Relaxed structures: Sn(100) on Sn-ended Zr2SnC(0001) (211 MAX structure)

The metal film is strained to fit the substrate, and the learned potential PET-MAD placed it. DFT then relaxed the substrate's upper half and the film's two nearest planes, with the rest of the film rigid.

The substrate's slab alone (22 C, 22 Sn and 44 Zr atoms), relaxed in r2SCAN+rVV10:
88
Lattice="8.4138 -2.9146 0 3.3655 11.6585 0 0 0 35.2398" pbc="T T F"
Zr 5.047 -0.967 5.5
Zr 8.412 -0.967 5.5
Zr 3.364 1.947 5.5
Zr 6.729 1.947 5.5
Zr 1.681 4.862 5.5
Zr 5.047 4.862 5.5
Zr 8.412 4.862 5.5
Zr 3.364 7.777 5.5
Zr 6.729 7.777 5.5
Zr 10.095 7.777 5.5
Zr 5.047 10.691 5.5
C 8.412 -2.91 6.723
C 3.364 0.004 6.723
C 6.729 0.004 6.723
C 1.681 2.919 6.723
C 5.047 2.919 6.723
C 8.412 2.919 6.723
C 3.364 5.834 6.723
C 6.729 5.834 6.723
C 10.095 5.834 6.723
C 5.047 8.748 6.723
C 8.412 8.748 6.723
Zr 6.73 -1.939 7.977
Zr 1.681 0.976 7.977
Zr 5.047 0.976 7.977
Zr 8.412 0.976 7.977
Zr 3.364 3.89 7.977
Zr 6.73 3.89 7.977
Zr 10.095 3.89 7.977
Zr 5.047 6.805 7.977
Zr 8.412 6.805 7.977
Zr 3.364 9.72 7.977
Zr 6.73 9.72 7.977
Sn 5.048 -0.972 10.399
Sn 8.414 -0.972 10.399
Sn 3.366 1.943 10.399
Sn 6.731 1.943 10.399
Sn 1.683 4.858 10.399
Sn 5.048 4.858 10.399
Sn 8.414 4.858 10.399
Sn 3.366 7.772 10.399
Sn 6.731 7.772 10.399
Sn 10.097 7.772 10.399
Sn 5.048 10.687 10.399
Zr 6.734 -1.936 12.806
Zr 1.684 0.982 12.806
Zr 5.051 0.98 12.804
Zr 8.419 0.981 12.809
Zr 3.368 3.896 12.807
Zr 6.738 3.893 12.806
Zr 10.101 3.893 12.811
Zr 5.053 6.808 12.804
Zr 8.419 6.806 12.807
Zr 3.368 9.725 12.806
Zr 6.735 9.724 12.803
C 0.003 0.008 14.058
C 3.37 0.009 14.053
C 6.734 0.005 14.054
C 1.687 2.925 14.06
C 5.055 2.922 14.053
C 8.422 2.919 14.064
C 3.371 5.837 14.06
C 6.74 5.833 14.056
C 10.102 5.836 14.06
C 8.42 8.749 14.056
C 5.056 8.754 14.052
Zr 5.05 -0.971 15.301
Zr 8.417 -0.966 15.302
Zr 3.373 1.95 15.298
Zr 6.736 1.945 15.301
Zr 1.693 4.864 15.319
Zr 5.059 4.86 15.298
Zr 8.423 4.859 15.31
Zr 3.38 7.783 15.299
Zr 6.739 7.777 15.296
Zr 10.1 7.777 15.309
Zr 5.057 10.697 15.3
Sn 1.687 1.03 17.842
Sn 5.046 0.953 17.843
Sn 5.079 6.813 17.833
Sn 6.717 -1.923 17.866
Sn 8.398 0.977 17.876
Sn 3.398 3.899 17.869
Sn 6.711 3.866 17.855
Sn 10.178 3.932 17.879
Sn 8.39 6.761 17.86
Sn 6.699 9.711 17.866
Sn 3.384 9.755 17.852

The strained film alone (48 Sn atoms), relaxed in r2SCAN+rVV10:
48
Lattice="8.4138 -2.9146 0 3.3655 11.6585 0 0 0 35.2398" pbc="T T F"
Sn 8.346 -0.873 19.797
Sn 7.277 6.048 19.839
Sn 6.303 3.169 20.713
Sn 9.09 2.055 20.793
Sn 10.791 7.972 20.806
Sn 7.958 8.97 20.823
Sn 5.601 0.175 20.855
Sn 9.956 5.035 20.937
Sn 2.64 1.168 20.989
Sn 3.486 4.065 21.007
Sn 4.53 6.889 20.964
Sn 5.141 9.879 20.993
Sn 8.259 -0.745 22.756
Sn 7.194 6.098 22.799
Sn 8.991 2.17 23.747
Sn 6.205 3.259 23.694
Sn 10.67 8.075 23.778
Sn 7.88 9.03 23.804
Sn 5.576 0.247 23.919
Sn 3.375 4.155 23.932
Sn 5.045 9.979 23.901
Sn 2.54 1.233 23.998
Sn 9.903 5.101 23.951
Sn 4.492 6.97 23.979
Sn 6.945 -0.306 26.811
Sn 4.141 0.665 26.811
Sn 1.336 1.637 26.811
Sn 8.488 2.365 26.811
Sn 5.683 3.337 26.811
Sn 2.879 4.309 26.811
Sn 8.628 5.523 26.811
Sn 5.823 6.495 26.811
Sn 3.019 7.466 26.811
Sn 10.17 8.195 26.811
Sn 7.366 9.166 26.811
Sn 4.561 10.138 26.811
Sn 6.244 -0.063 29.745
Sn 3.439 0.908 29.745
Sn 0.635 1.88 29.745
Sn 9.189 2.123 29.745
Sn 6.384 3.094 29.745
Sn 3.58 4.066 29.745
Sn 7.927 5.766 29.745
Sn 5.122 6.737 29.745
Sn 2.318 7.709 29.745
Sn 10.872 7.952 29.745
Sn 8.067 8.923 29.745
Sn 5.262 9.895 29.745

The substrate's slab alone (22 C, 22 Sn and 44 Zr atoms), relaxed in r2SCAN+rVV10:
88
Lattice="8.4138 -2.9146 0 3.3655 11.6585 0 0 0 35.2398" pbc="T T F"
Zr 5.047 -0.967 5.5
Zr 8.412 -0.967 5.5
Zr 3.364 1.947 5.5
Zr 6.729 1.947 5.5
Zr 1.681 4.862 5.5
Zr 5.047 4.862 5.5
Zr 8.412 4.862 5.5
Zr 3.364 7.777 5.5
Zr 6.729 7.777 5.5
Zr 10.095 7.777 5.5
Zr 5.047 10.691 5.5
C 8.412 -2.91 6.723
C 3.364 0.004 6.723
C 6.729 0.004 6.723
C 1.681 2.919 6.723
C 5.047 2.919 6.723
C 8.412 2.919 6.723
C 3.364 5.834 6.723
C 6.729 5.834 6.723
C 10.095 5.834 6.723
C 5.047 8.748 6.723
C 8.412 8.748 6.723
Zr 6.73 -1.939 7.977
Zr 1.681 0.976 7.977
Zr 5.047 0.976 7.977
Zr 8.412 0.976 7.977
Zr 3.364 3.89 7.977
Zr 6.73 3.89 7.977
Zr 10.095 3.89 7.977
Zr 5.047 6.805 7.977
Zr 8.412 6.805 7.977
Zr 3.364 9.72 7.977
Zr 6.73 9.72 7.977
Sn 5.048 -0.972 10.399
Sn 8.414 -0.972 10.399
Sn 3.366 1.943 10.399
Sn 6.731 1.943 10.399
Sn 1.683 4.858 10.399
Sn 5.048 4.858 10.399
Sn 8.414 4.858 10.399
Sn 3.366 7.772 10.399
Sn 6.731 7.772 10.399
Sn 10.097 7.772 10.399
Sn 5.048 10.687 10.399
Zr 6.731 -1.943 12.805
Zr 1.683 0.971 12.805
Zr 5.048 0.971 12.805
Zr 8.414 0.971 12.805
Zr 3.365 3.886 12.805
Zr 6.731 3.886 12.805
Zr 10.097 3.886 12.805
Zr 5.048 6.801 12.805
Zr 8.414 6.801 12.805
Zr 3.365 9.715 12.805
Zr 6.731 9.715 12.805
C 0 0 14.052
C 3.365 0 14.052
C 6.731 0 14.052
C 1.683 2.914 14.052
C 5.048 2.914 14.052
C 8.414 2.914 14.052
C 3.365 5.829 14.052
C 6.731 5.829 14.052
C 10.096 5.829 14.052
C 5.048 8.744 14.052
C 8.414 8.744 14.052
Zr 5.048 -0.971 15.295
Zr 8.414 -0.971 15.295
Zr 3.366 1.943 15.295
Zr 6.731 1.943 15.295
Zr 1.683 4.858 15.295
Zr 5.048 4.858 15.295
Zr 8.414 4.858 15.295
Zr 3.366 7.773 15.295
Zr 6.731 7.773 15.295
Zr 10.097 7.773 15.295
Zr 5.048 10.687 15.295
Sn 6.731 -1.945 17.868
Sn 1.682 0.97 17.868
Sn 5.048 0.97 17.868
Sn 8.413 0.97 17.868
Sn 3.365 3.885 17.868
Sn 6.731 3.885 17.868
Sn 10.096 3.885 17.868
Sn 5.048 6.799 17.868
Sn 8.413 6.799 17.868
Sn 3.365 9.714 17.868
Sn 6.731 9.714 17.868

The strained film alone (48 Sn atoms), relaxed in r2SCAN+rVV10:
48
Lattice="8.4138 -2.9146 0 3.3655 11.6585 0 0 0 35.2398" pbc="T T F"
Sn 7.295 -0.592 20.145
Sn 4.491 0.379 20.145
Sn 1.686 1.351 20.145
Sn 8.978 5.237 20.145
Sn 6.173 6.208 20.145
Sn 3.369 7.18 20.145
Sn 8.153 2.31 20.155
Sn 5.348 3.282 20.155
Sn 2.544 4.253 20.155
Sn 9.836 8.14 20.155
Sn 7.031 9.111 20.155
Sn 4.227 10.083 20.155
Sn 8.918 -1.154 22.971
Sn 6.114 -0.183 22.97
Sn 3.309 0.789 22.97
Sn 9.413 1.878 22.969
Sn 6.608 2.849 22.969
Sn 3.803 3.821 22.969
Sn 10.601 4.675 22.97
Sn 7.797 5.647 22.97
Sn 4.992 6.618 22.97
Sn 11.095 7.707 22.969
Sn 8.291 8.678 22.969
Sn 5.486 9.65 22.969
Sn 6.975 -0.487 25.976
Sn 4.171 0.485 25.976
Sn 1.366 1.456 25.976
Sn 8.518 2.185 25.976
Sn 5.713 3.156 25.976
Sn 2.909 4.128 25.976
Sn 8.658 5.342 25.976
Sn 5.854 6.314 25.976
Sn 3.049 7.286 25.976
Sn 10.201 8.014 25.976
Sn 7.396 8.986 25.976
Sn 4.592 9.957 25.976
Sn 6.274 -0.244 28.91
Sn 3.47 0.728 28.91
Sn 0.665 1.699 28.91
Sn 9.219 1.942 28.91
Sn 6.415 2.914 28.91
Sn 3.61 3.885 28.91
Sn 7.957 5.585 28.91
Sn 5.152 6.557 28.91
Sn 2.348 7.528 28.91
Sn 10.902 7.771 28.91
Sn 8.097 8.743 28.91
Sn 5.293 9.714 28.91
